Relaxed structures from a DFT study of Mo on Si's site in Si (Fd-3m)

They can include metastable forms, forms that only their symmetry keeps from distorting, and reference structures, such as a clean host or a free molecule. Many lattices were held, and may come from another functional. Learned potentials proposed many of the starting structures, and made any amorphous part.

A supercell with the defect (1 Mo and 215 Si atoms, charge -1, net moment 3 μB), relaxed in HSE06:
216
Lattice="16.3327 0 0 0 0 16.3327 0 -16.3327 0" pbc="T T T"
Si 0.678 -15.654 0.675
Si 6.125 -15.653 0.679
Si 11.568 -15.654 0.681
Si 3.402 -12.931 0.676
Si 8.848 -12.933 0.681
Si 14.29 -12.931 0.679
Si 0.68 -10.207 0.679
Si 6.124 -10.209 0.681
Si 11.568 -10.212 0.681
Si 3.4 -7.485 0.681
Si 8.846 -7.487 0.681
Si 14.287 -7.501 0.695
Si 0.679 -4.765 0.681
Si 6.121 -4.764 0.681
Si 11.567 -4.766 0.686
Si 3.401 -2.042 0.679
Si 8.832 -2.045 0.695
Si 14.29 -2.043 0.682
Si 4.765 -14.29 2.038
Si 10.21 -14.291 2.042
Si 15.652 -14.292 2.04
Si 2.043 -11.568 2.038
Si 7.487 -11.57 2.041
Si 12.931 -11.571 2.042
Si 15.654 -8.851 2.045
Si 4.763 -8.846 2.041
Si 10.208 -8.849 2.043
Si 2.041 -6.122 2.043
Si 7.484 -6.124 2.043
Si 12.93 -6.126 2.047
Si 4.762 -3.402 2.042
Si 10.206 -3.403 2.047
Si 15.653 -3.403 2.043
Si 2.041 -0.681 2.04
Si 7.482 -0.679 2.045
Si 12.93 -0.68 2.043
Si 3.404 -15.65 3.398
Si 8.848 -15.652 3.402
Si 14.292 -15.653 3.404
Si 0.682 -12.929 3.397
Si 6.125 -12.93 3.403
Si 11.571 -12.932 3.404
Si 3.403 -10.207 3.403
Si 8.847 -10.209 3.404
Si 14.29 -10.204 3.398
Si 0.681 -7.484 3.402
Si 6.124 -7.486 3.404
Si 11.568 -7.487 3.407
Si 3.4 -4.762 3.404
Si 8.846 -4.764 3.407
Si 14.291 -4.762 3.405
Si 0.68 -2.041 3.404
Si 6.128 -2.043 3.398
Si 11.57 -2.042 3.405
Si 15.656 -11.555 4.749
Si 4.777 -0.677 4.75
Si 2.043 -14.29 4.76
Si 7.49 -14.29 4.763
Si 12.933 -14.291 4.765
Si 4.764 -11.569 4.764
Si 10.21 -11.57 4.763
Si 2.043 -8.843 4.763
Si 7.486 -8.846 4.764
Si 12.932 -8.848 4.766
Si 4.763 -6.122 4.764
Si 10.209 -6.124 4.769
Si 15.653 -6.125 4.763
Si 2.042 -3.4 4.765
Si 7.485 -3.401 4.766
Si 12.934 -3.398 4.769
Si 10.208 -0.68 4.763
Si 15.654 -0.679 4.766
Si 6.129 -15.65 6.123
Si 11.573 -15.657 6.126
Si 0.685 -15.647 6.122
Si 3.403 -12.93 6.125
Si 8.851 -12.93 6.125
Si 14.296 -12.91 6.104
Si 0.683 -10.203 6.123
Si 6.125 -10.207 6.125
Si 11.57 -10.209 6.127
Si 3.402 -7.481 6.125
Si 8.847 -7.486 6.127
Si 14.29 -7.484 6.126
Si 0.675 -4.76 6.126
Si 6.123 -4.763 6.127
Si 11.572 -4.761 6.129
Si 3.422 -2.036 6.105
Si 8.849 -2.042 6.127
Si 14.294 -2.039 6.132
Si 4.768 -14.29 7.485
Si 10.214 -14.293 7.487
Si 15.662 -14.263 7.458
Si 2.043 -11.564 7.485
Si 7.489 -11.568 7.485
Si 12.934 -11.57 7.484
Si 4.764 -8.843 7.485
Si 10.21 -8.847 7.486
Si 15.653 -8.845 7.487
Si 2.04 -6.119 7.487
Si 7.485 -6.123 7.486
Si 12.933 -6.12 7.493
Si 4.762 -3.399 7.485
Si 10.213 -3.399 7.493
Si 15.661 -3.392 7.496
Si 2.068 -0.67 7.46
Si 7.488 -0.679 7.487
Si 12.942 -0.671 7.496
Si 8.852 -15.653 8.849
Si 3.406 -15.647 8.842
Si 14.325 -15.618 8.812
Si 0.686 -12.926 8.841
Si 6.129 -12.928 8.845
Si 3.405 -10.204 8.845
Si 8.847 -10.207 8.847
Si 14.292 -10.209 8.848
Si 0.68 -7.481 8.849
Si 6.126 -7.485 8.847
Si 11.567 -7.486 8.849
Si 8.847 -4.765 8.849
Si 0.713 -2.009 8.814
Si 6.124 -2.041 8.848
Si 11.572 -12.931 8.852
Si 3.401 -4.761 8.852
Si 14.292 -4.754 8.852
Si 11.579 -2.041 8.852
Si 2.069 -14.263 10.198
Si 7.486 -14.292 10.207
Si 12.942 -14.3 10.199
Si 4.778 -11.555 10.204
Si 10.208 -11.568 10.208
Si 15.654 -11.572 10.207
Si 7.482 -8.85 10.206
Si 2.041 -8.846 10.207
Si 12.93 -8.848 10.208
Si 10.183 -6.15 10.207
Si 4.765 -6.125 10.208
Si 15.65 -6.121 10.21
Si 2.032 -3.391 10.199
Si 7.485 -3.403 10.208
Si 12.883 -3.45 10.213
Si 4.761 -0.678 10.207
Si 10.212 -0.683 10.21
Mo 15.544 -0.787 10.31
Si 0.714 -15.618 11.535
Si 6.124 -15.653 11.569
Si 11.579 -15.658 11.569
Si 3.424 -12.909 11.564
Si 8.849 -12.933 11.569
Si 14.294 -12.936 11.567
Si 0.68 -10.209 11.568
Si 6.129 -10.204 11.569
Si 11.57 -10.21 11.57
Si 3.4 -7.484 11.569
Si 8.832 -7.5 11.574
Si 14.29 -7.486 11.57
Si 0.674 -4.754 11.569
Si 6.123 -4.762 11.57
Si 11.533 -4.8 11.572
Si 3.396 -2.039 11.567
Si 8.846 -2.043 11.57
Si 14.134 -2.2 11.725
Si 4.762 -14.291 12.927
Si 10.213 -14.298 12.927
Si 15.661 -14.3 12.919
Si 2.042 -11.571 12.926
Si 7.486 -11.571 12.928
Si 12.934 -11.574 12.926
Si 10.207 -8.852 12.931
Si 4.762 -8.847 12.928
Si 15.652 -8.849 12.931
Si 2.035 -6.12 12.927
Si 7.481 -6.126 12.931
Si 12.926 -6.128 12.934
Si 4.758 -3.399 12.926
Si 10.205 -3.407 12.934
Si 2.032 -0.671 12.918
Si 7.484 -0.68 12.931
Si 15.647 -3.45 12.977
Si 12.884 -0.686 12.976
Si 3.402 -15.657 14.288
Si 8.846 -15.654 14.292
Si 14.292 -15.657 14.282
Si 0.676 -12.931 14.288
Si 6.124 -12.933 14.289
Si 11.572 -12.935 14.289
Si 3.4 -10.209 14.289
Si 8.847 -10.212 14.292
Si 14.291 -10.21 14.29
Si 0.679 -7.487 14.293
Si 6.121 -7.486 14.292
Si 11.568 -7.491 14.293
Si 3.398 -4.761 14.289
Si 8.842 -4.765 14.293
Si 14.287 -4.8 14.328
Si 0.676 -2.041 14.282
Si 6.122 -2.042 14.29
Si 11.534 -2.046 14.327
Si 2.04 -14.293 15.645
Si 12.933 -14.298 15.648
Si 4.764 -11.569 15.649
Si 2.035 -3.399 15.648
Si 15.65 -0.683 15.647
Si 7.485 -14.292 15.651
Si 10.209 -11.574 15.652
Si 15.652 -11.568 15.652
Si 12.929 -8.853 15.654
Si 2.041 -8.847 15.651
Si 7.484 -8.849 15.651
Si 4.759 -6.123 15.652
Si 10.208 -6.125 15.651
Si 15.653 -6.15 15.677
Si 7.48 -3.404 15.654
Si 12.925 -3.408 15.656
Si 4.764 -0.68 15.652
Si 10.183 -0.68 15.677
